Relaxed structures: P4/mbm KAlF4(001) on Fm-3m SrO(100)

1 cell of KAlF4(001) on 2 of SrO(100), with [010] along [001]; the film is strained by +3.4% and +3.4% in the plane and −1.1% along its normal. The learned potential PET-MAD placed the film on the substrate, for up to three pairs of terminations. DFT then relaxed up to 6 Å on each side of the interface, with the rest of the substrate held and the rest of the film rigid, and the same atoms of each slab alone.

The interface (6 Al, 24 F, 6 K, 14 O and 14 Sr atoms), relaxed in r2SCAN+rVV10:
64
Lattice="3.6408 3.6408 0 -3.6408 3.6408 0 0 0 48" pbc="T T F"
Sr 0 0 6.725
Sr 0 3.641 6.725
O -1.822 5.457 6.796
O 1.819 5.457 6.796
O -0.001 0.001 9.277
Sr -1.82 1.822 9.275
Sr 1.821 1.822 9.275
O -0.001 3.642 9.277
Sr 0 0 11.857
O -1.82 1.82 11.857
O 1.82 1.82 11.857
Sr 0 3.641 11.857
O 0 0 14.431
Sr -1.82 1.82 14.431
Sr 1.82 1.82 14.431
O 0 3.641 14.431
Sr 0 0 17.006
O -1.82 1.82 17.006
O 1.82 1.82 17.006
Sr 0 3.641 17.006
O 0 3.639 19.602
Sr -1.82 5.46 19.571
Sr 1.821 5.459 19.572
O 0.001 7.279 19.602
O -1.82 5.458 22.028
Sr 0 3.638 22.13
O 1.821 5.458 22.099
Sr 0.002 7.278 22.13
K 1.826 5.448 24.641
F 0.004 3.63 25.003
F 0.002 7.264 25.003
F 0.206 1.805 26.774
F -1.817 3.398 26.794
Al 0.004 3.626 26.765
F 1.824 3.855 26.794
F -0.199 5.446 26.782
Al 0.004 7.267 26.765
F 0.004 3.623 28.527
F 0.005 7.271 28.526
K -1.809 5.433 29.811
K 1.831 5.433 29.812
F 0.017 3.616 31.086
F 0.011 7.254 31.086
F 0.36 1.794 32.837
F -1.806 3.269 32.836
Al 0.015 3.614 32.84
F 1.834 3.961 32.845
F -0.331 5.436 32.843
Al 0.014 7.256 32.84
F 0.011 3.611 34.594
F 0.017 7.256 34.594
K -1.809 5.433 35.869
K 1.831 5.433 35.869
F 0.009 3.619 37.16
F -0.002 7.26 37.161
F 0.296 1.796 38.912
F -1.817 3.354 38.901
Al 0.003 3.617 38.919
F 1.823 3.876 38.915
F -0.291 5.437 38.915
Al 0.003 7.257 38.921
F -0.004 3.616 40.678
F 0.007 7.255 40.68
K -1.821 5.441 41.245

The strained slab of P4/mbm KAlF4(001) alone (6 Al, 24 F and 6 K atoms), relaxed in r2SCAN+rVV10:
36
Lattice="3.6408 3.6408 0 -3.6408 3.6408 0 0 0 30.24" pbc="T T F"
K 1.866 5.393 6.754
F 0.006 3.617 7.286
F 0.009 7.169 7.288
F 0.272 1.752 9
Al 0.015 3.573 9.041
F 1.835 3.871 9.047
Al 0.015 7.212 9.042
F -1.806 3.275 9.056
F -0.251 5.392 9.113
F 0.026 3.527 10.797
F 0.021 7.26 10.798
K -1.795 5.381 12.088
K 1.845 5.382 12.088
F 0.031 3.565 13.362
F 0.025 7.203 13.362
F 0.374 1.742 15.114
F -1.792 3.217 15.112
Al 0.029 3.563 15.116
F 1.848 3.91 15.121
F -0.317 5.384 15.119
Al 0.028 7.204 15.116
F 0.025 3.56 16.87
F 0.031 7.205 16.87
K -1.795 5.381 18.145
K 1.845 5.382 18.145
F 0.023 3.567 19.436
F 0.012 7.208 19.438
F 0.311 1.745 21.188
F -1.803 3.302 21.178
Al 0.017 3.566 21.195
F 1.837 3.825 21.192
F -0.277 5.386 21.191
Al 0.017 7.206 21.197
F 0.01 3.564 22.954
F 0.021 7.204 22.956
K -1.806 5.39 23.521
